Relaxed structures: R-3m Bi3Se4(0001) on Cmcm TiSi2(021)

8 cells of Bi3Se4(0001) on 5 of TiSi2(021), with [14-50] along [51-2]; the film is strained by +1.8% and +1.8% in the plane and −2.8% along its normal. The learned potential PET-MAD placed the film on the substrate, for up to three pairs of terminations. DFT then relaxed up to 6 Å on each side of the interface, with the rest of the substrate held and the rest of the film rigid, and the same atoms of each slab alone.

The interface (24 Bi, 32 Se, 80 Si and 40 Ti atoms), relaxed in r2SCAN+rVV10:
176
Lattice="-8.806 -7.6333 0 8.806 -7.6333 0 0 0 38.4" pbc="T T F"
Si -0.002 -12.614 7.318
Si -5.285 -4.981 7.318
Si -1.763 -4.981 7.318
Si 1.759 -4.981 7.318
Si 5.282 -4.981 7.318
Si -7.045 -9.113 7.676
Si -3.522 -9.113 7.676
Si 0 -9.113 7.676
Si 3.522 -9.113 7.676
Si 7.045 -9.113 7.676
Ti -7.046 -6.593 8.37
Ti -3.524 -6.593 8.37
Ti -0.001 -6.593 8.37
Ti 3.521 -6.593 8.37
Ti 7.044 -6.593 8.37
Ti -1.762 -10.986 8.595
Ti 1.76 -10.986 8.595
Ti -3.524 -3.353 8.595
Ti -0.001 -3.353 8.595
Ti 3.521 -3.353 8.595
Si -5.283 -8.399 9.195
Si -1.76 -8.399 9.195
Si 1.762 -8.399 9.195
Si 5.284 -8.399 9.195
Si 0.001 -0.765 9.195
Si -0.001 -12.823 9.625
Si -5.285 -5.19 9.625
Si -1.762 -5.19 9.625
Si 1.76 -5.19 9.625
Si 5.283 -5.19 9.625
Si -3.525 -10.589 10.421
Si -0.002 -10.589 10.421
Si 3.52 -10.589 10.421
Si -1.763 -2.956 10.421
Si 1.759 -2.956 10.421
Si -7.043 -7.524 10.823
Si -3.52 -7.524 10.823
Si 0.002 -7.524 10.823
Si 3.524 -7.524 10.823
Si 7.047 -7.524 10.823
Ti -1.762 -12.6 11.494
Ti 1.76 -12.6 11.494
Ti -3.523 -4.967 11.494
Ti -0.001 -4.967 11.494
Ti 3.521 -4.967 11.494
Ti -5.284 -9.293 11.759
Ti -1.762 -9.293 11.759
Ti 1.761 -9.293 11.759
Ti 5.283 -9.293 11.759
Ti 0 -1.66 11.759
Si 0 -14.364 12.379
Si -5.284 -6.731 12.379
Si -1.761 -6.731 12.379
Si 1.761 -6.731 12.379
Si 5.284 -6.731 12.379
Si -3.522 -11.241 12.745
Si 0 -11.241 12.745
Si 3.522 -11.241 12.745
Si -1.761 -3.608 12.745
Si 1.761 -3.608 12.745
Si -7.045 -9.016 13.585
Si -3.522 -9.016 13.585
Si 0 -9.016 13.585
Si 3.522 -9.016 13.585
Si 7.045 -9.016 13.585
Si -1.763 -13.526 13.987
Si 1.752 -13.532 13.98
Si -3.532 -5.908 13.967
Si 0.011 -5.903 13.965
Si 3.528 -5.898 13.981
Ti 1.761 -10.955 14.628
Ti -1.753 -10.937 14.589
Ti -3.532 -3.321 14.616
Ti 0 -3.315 14.603
Ti 3.529 -3.306 14.598
Ti -5.289 -7.663 14.876
Ti -1.753 -7.667 14.875
Ti 1.77 -7.665 14.89
Ti 5.279 -7.664 14.901
Ti -0.015 -0.028 14.899
Si -5.293 -5.096 15.547
Si -1.76 -5.1 15.503
Si 1.784 -5.085 15.537
Si 5.283 -5.07 15.547
Si -0.008 -12.715 15.575
Si -3.505 -9.614 15.9
Si 0.011 -9.604 15.919
Si 3.497 -9.576 15.915
Si -1.771 -1.944 15.872
Si 1.796 -1.945 15.887
Si -3.511 -7.419 16.74
Si -7.059 -7.351 16.765
Si 0.018 -7.398 16.759
Si 7.025 -7.462 16.886
Si 3.536 -7.425 16.858
Si -1.785 -11.846 17.105
Si -3.51 -4.277 17.132
Si -0.012 -4.276 17.093
Si 3.523 -4.192 17.135
Si 1.775 -11.881 17.201
Ti 0.04 -1.662 17.631
Ti -1.748 -9.254 17.734
Ti 5.287 -9.328 17.714
Ti -5.24 -9.231 17.733
Ti 1.735 -9.243 17.818
Ti -1.757 -6.059 17.939
Ti -5.233 -6.055 18.01
Ti 1.762 -5.993 18.013
Ti 5.284 -5.971 17.999
Ti -0.056 -13.648 18.05
Si -1.734 -3.358 18.537
Si 1.699 -3.364 18.606
Si -0.058 -11.069 18.691
Si 3.601 -11.08 18.732
Si -3.527 -11.011 18.697
Si -7.099 -7.984 19.066
Si -3.463 -7.684 19.098
Si 0.033 -7.713 19.132
Si 3.771 -8.185 19.329
Si 7.074 -8.42 19.396
Se 3.599 -5.967 19.935
Se 6.97 -6.192 19.999
Se 1.674 -10.352 20.188
Se -5.37 -10.233 20.23
Se -1.813 -4.778 20.341
Se -4.877 -5.145 20.418
Bi 1.347 -13.7 20.793
Bi 0.895 -4.867 20.787
Bi -1.884 -10.71 20.925
Se -0.503 -1.441 21.364
Se 4.154 -8.663 21.801
Bi -3.508 -8.262 21.77
Bi -0.438 -7.676 21.822
Bi 4.496 -6.037 22.815
Bi -2.44 -2.511 22.805
Bi 1.577 -9.624 23.021
Se 6.234 -7.473 24.634
Se -0.313 -11.23 24.71
Se 1.982 -7.368 24.718
Se -0.331 -3.595 24.733
Se 4.061 -11.255 24.772
Se -6.906 -7.433 24.788
Se -2.508 -7.407 24.829
Se 4.097 -3.655 24.753
Bi -2.507 -12.503 26.257
Bi 1.896 -12.504 26.257
Bi -4.708 -8.687 26.257
Bi -0.305 -8.687 26.257
Bi 4.098 -8.687 26.257
Bi -2.507 -4.87 26.257
Bi 1.896 -4.87 26.257
Bi -0.305 -1.054 26.257
Se -0.307 -13.777 27.84
Se -2.508 -9.96 27.84
Se 1.895 -9.96 27.84
Se -4.71 -6.144 27.84
Se -0.307 -6.144 27.84
Se 4.096 -6.144 27.84
Se -2.508 -2.327 27.84
Se 1.895 -2.327 27.84
Bi -0.305 -11.232 29.779
Bi 4.098 -11.232 29.779
Bi -6.909 -7.415 29.779
Bi -2.506 -7.415 29.779
Bi 1.897 -7.415 29.779
Bi 6.3 -7.415 29.779
Bi -0.305 -3.599 29.779
Bi 4.098 -3.599 29.779
Se -2.509 -12.507 31.118
Se 1.894 -12.507 31.118
Se -4.71 -8.69 31.118
Se -0.307 -8.69 31.118
Se 4.096 -8.69 31.118
Se -2.509 -4.873 31.118
Se 1.894 -4.873 31.118
Se -0.307 -1.057 31.118

The strained slab of R-3m Bi3Se4(0001) alone (24 Bi and 32 Se atoms), relaxed in r2SCAN+rVV10:
56
Lattice="-8.806 -7.6333 0 8.806 -7.6333 0 0 0 23.04" pbc="T T F"
Se -2.473 -12.513 6.664
Se 1.931 -12.511 6.661
Se -4.677 -8.696 6.664
Se -0.273 -8.696 6.664
Se 4.13 -8.697 6.663
Se -2.474 -4.88 6.664
Se 1.93 -4.878 6.667
Se -0.271 -1.062 6.665
Bi -0.269 -13.786 8
Bi -2.471 -9.971 8
Bi 1.932 -9.97 8.001
Bi -4.676 -6.153 8.001
Bi -0.271 -6.153 8.002
Bi 4.134 -6.154 8.001
Bi -2.47 -2.337 8.001
Bi 1.931 -2.337 8.002
Se -0.273 -11.243 9.941
Se 4.131 -11.243 9.943
Se -6.876 -7.425 9.942
Se -2.474 -7.426 9.942
Se 1.929 -7.427 9.942
Se 6.331 -7.426 9.942
Se -0.274 -3.609 9.943
Se 4.132 -3.61 9.942
Bi -2.472 -12.515 11.519
Bi 1.931 -12.515 11.519
Bi -4.673 -8.699 11.519
Bi -0.27 -8.699 11.519
Bi 4.133 -8.699 11.519
Bi -2.472 -4.882 11.519
Bi 1.931 -4.882 11.519
Bi -0.27 -1.065 11.519
Se -0.271 -13.789 13.101
Se -2.473 -9.972 13.101
Se 1.93 -9.972 13.101
Se -4.674 -6.156 13.101
Se -0.271 -6.156 13.101
Se 4.132 -6.156 13.101
Se -2.473 -2.339 13.101
Se 1.93 -2.339 13.101
Bi -0.27 -11.244 15.04
Bi 4.133 -11.244 15.04
Bi -6.874 -7.427 15.04
Bi -2.471 -7.427 15.04
Bi 1.932 -7.427 15.04
Bi 6.335 -7.427 15.04
Bi -0.27 -3.611 15.04
Bi 4.133 -3.611 15.04
Se -2.473 -12.519 16.379
Se 1.93 -12.519 16.379
Se -4.675 -8.702 16.379
Se -0.272 -8.702 16.379
Se 4.131 -8.702 16.379
Se -2.473 -4.885 16.379
Se 1.93 -4.885 16.379
Se -0.272 -1.069 16.379
